Relaxed structures: Fm-3m Au(110) on R-3c Ba3W2O9(01-12)

6 cells of Au(110) on 1 of Ba3W2O9(01-12), with [1-1-1] along [01-1-1]; the film is strained by +4.4% and +0.3% in the plane and −2.5% along its normal. The learned potential PET-MAD placed the film on the substrate, for up to three pairs of terminations. DFT then relaxed up to 6 Å on each side of the interface, with the rest of the substrate held and the rest of the film rigid, and the same atoms of each slab alone.

The interface (Au48Ba24O72W16), relaxed in r2SCAN+rVV10:
160
Lattice="7.4355 0 0 0 10.1004 0 0 0 48" pbc="T T F"
O 0.381 1.061 7.419
O 4.097 3.995 7.416
O 5.286 6.638 8.223
O 1.572 8.513 8.222
Ba 5.264 1.65 8.415
Ba 1.543 3.405 8.413
W 0.996 0.012 8.748
W 4.714 5.038 8.749
O 2.638 0.845 9.01
O 6.358 4.207 9.009
O 2.86 5.703 9.205
O 6.577 9.451 9.203
Ba 0.081 6.855 9.978
Ba 3.799 8.298 9.977
O 0.157 1.526 10.073
O 3.875 3.525 10.069
O 4.876 5.76 10.748
O 1.159 9.39 10.749
O 5.101 0.82 10.923
O 1.382 4.233 10.921
W 6.721 0.026 11.177
W 3.002 5.028 11.177
O 2.516 6.691 11.734
O 6.231 8.463 11.731
Ba 2.436 1.629 11.781
Ba 6.155 3.424 11.781
O 7.344 0.786 12.692
O 3.624 4.264 12.691
O 7.287 5.863 12.831
O 3.57 9.287 12.831
O 4.693 1.64 13.72
O 0.975 3.41 13.72
Ba 4.75 6.717 13.68
Ba 1.032 8.433 13.68
W 4.206 0 14.322
W 0.488 5.05 14.322
O 2.079 5.877 14.593
O 5.797 9.274 14.593
O 2.296 0.737 14.679
O 6.014 4.313 14.679
Ba 7.015 1.716 15.471
Ba 3.297 3.334 15.471
O 7.015 6.524 15.471
O 3.297 8.627 15.471
O 4.298 0.737 16.263
O 0.58 4.313 16.263
O 4.515 5.877 16.349
O 0.797 9.274 16.349
W 2.388 0 16.62
W 6.106 5.05 16.62
O 1.901 1.64 17.222
O 5.619 3.41 17.222
Ba 1.844 6.717 17.262
Ba 5.562 8.433 17.262
O 6.742 5.863 18.111
O 3.025 9.287 18.111
O 6.712 0.813 18.258
O 2.994 4.237 18.258
Ba 4.175 1.667 19.106
Ba 0.457 3.383 19.106
O 4.117 6.69 19.146
O 0.4 8.461 19.146
W 7.348 0 19.749
W 3.63 5.05 19.749
O 1.504 0.827 20.02
O 5.222 4.223 20.02
O 1.721 5.787 20.106
O 5.439 9.364 20.106
O 6.439 1.474 20.898
O 2.722 3.576 20.898
Ba 6.439 6.766 20.898
Ba 2.722 8.384 20.898
O 3.723 5.787 21.69
O 0.005 9.364 21.69
O 3.94 0.827 21.776
O 0.222 4.223 21.776
W 5.531 0 22.047
W 1.813 5.05 22.047
O 1.326 6.69 22.649
O 5.044 8.461 22.649
Ba 1.269 1.667 22.689
Ba 4.986 3.383 22.689
O 6.163 0.816 23.537
O 2.446 4.235 23.536
O 6.116 5.82 23.67
O 2.394 9.327 23.663
O 3.477 1.631 24.634
O 7.211 3.407 24.634
Ba 3.588 6.67 24.565
Ba 7.312 8.451 24.554
W 6.763 5.085 25.189
W 3.052 10.046 25.184
O 0.945 5.853 25.435
O 4.673 9.285 25.42
O 1.101 0.711 25.622
O 4.833 4.307 25.61
O 2.16 8.581 26.247
Ba 5.891 1.776 26.343
O 5.87 6.542 26.268
Ba 2.175 3.255 26.369
O 3.142 0.673 27.125
O 6.858 4.351 27.135
O 3.373 5.855 27.302
O 7.098 9.24 27.316
W 1.262 0.024 27.53
W 4.98 4.985 27.546
Ba 4.506 8.463 28.038
Ba 0.778 6.633 28.067
O 0.701 1.576 28.179
O 4.429 3.42 28.166
O 1.953 9.039 28.848
O 5.627 6.046 28.888
Au 7.345 3.035 30.728
Au 4.878 1.352 30.773
Au 2.232 4.684 30.769
Au 4.606 6.346 30.903
Au 2.279 9.827 30.902
Au 7.127 8.147 30.965
Au 7.241 5.542 32.004
Au 2.213 7.198 32.032
Au 4.709 8.937 32.018
Au 7.273 0.575 32.076
Au 2.41 2.214 32.066
Au 4.861 3.817 32.072
Au 7.397 3.04 33.543
Au 4.861 1.319 33.581
Au 2.48 4.695 33.575
Au 4.913 6.39 33.596
Au 2.369 9.757 33.594
Au 7.375 8.059 33.655
Au 7.36 0.514 34.935
Au 2.423 2.184 34.946
Au 4.942 3.849 34.942
Au 7.419 5.518 34.923
Au 2.443 7.213 34.935
Au 4.891 8.914 34.926
Au 4.907 1.341 36.404
Au 7.385 3.024 36.404
Au 2.428 4.707 36.404
Au 4.907 6.391 36.404
Au 7.385 8.074 36.404
Au 2.428 9.758 36.404
Au 7.387 0.498 37.762
Au 2.43 2.181 37.762
Au 4.908 3.865 37.762
Au 7.387 5.548 37.762
Au 2.43 7.231 37.762
Au 4.908 8.915 37.762
Au 4.907 1.334 39.349
Au 7.385 3.017 39.349
Au 2.428 4.701 39.349
Au 4.907 6.384 39.349
Au 7.385 8.068 39.349
Au 2.428 9.751 39.349
Au 7.386 0.492 40.52
Au 2.429 2.176 40.52
Au 4.907 3.859 40.52
Au 7.386 5.543 40.52
Au 2.429 7.226 40.52
Au 4.907 8.909 40.52

The strained slab of Fm-3m Au(110) alone (Au48), relaxed in r2SCAN+rVV10:
48
Lattice="7.4355 0 0 0 10.1004 0 0 0 23.04" pbc="T T F"
Au 4.879 1.309 6.676
Au 7.357 2.989 6.676
Au 2.41 4.677 6.676
Au 4.893 6.357 6.676
Au 7.371 8.038 6.676
Au 2.409 9.727 6.676
Au 7.358 0.464 7.86
Au 2.398 2.152 7.864
Au 4.881 3.833 7.866
Au 7.365 5.514 7.863
Au 2.411 7.202 7.863
Au 4.887 8.884 7.862
Au 4.869 1.311 9.435
Au 7.349 2.994 9.434
Au 2.391 4.679 9.435
Au 4.87 6.362 9.435
Au 7.349 8.045 9.434
Au 2.391 9.729 9.435
Au 7.345 0.471 10.764
Au 2.388 2.154 10.764
Au 4.867 3.837 10.764
Au 7.345 5.521 10.764
Au 2.388 7.205 10.764
Au 4.867 8.887 10.764
Au 4.864 1.312 12.248
Au 7.343 2.995 12.248
Au 2.386 4.679 12.248
Au 4.864 6.362 12.248
Au 7.343 8.046 12.248
Au 2.386 9.729 12.248
Au 7.344 0.469 13.606
Au 2.387 2.152 13.606
Au 4.866 3.836 13.606
Au 7.344 5.519 13.606
Au 2.387 7.203 13.606
Au 4.866 8.886 13.606
Au 4.864 1.305 15.194
Au 7.343 2.989 15.194
Au 2.386 4.672 15.194
Au 4.864 6.355 15.194
Au 7.343 8.039 15.194
Au 2.386 9.722 15.194
Au 7.343 0.464 16.365
Au 2.386 2.147 16.365
Au 4.865 3.83 16.365
Au 7.343 5.514 16.365
Au 2.386 7.197 16.365
Au 4.865 8.88 16.365
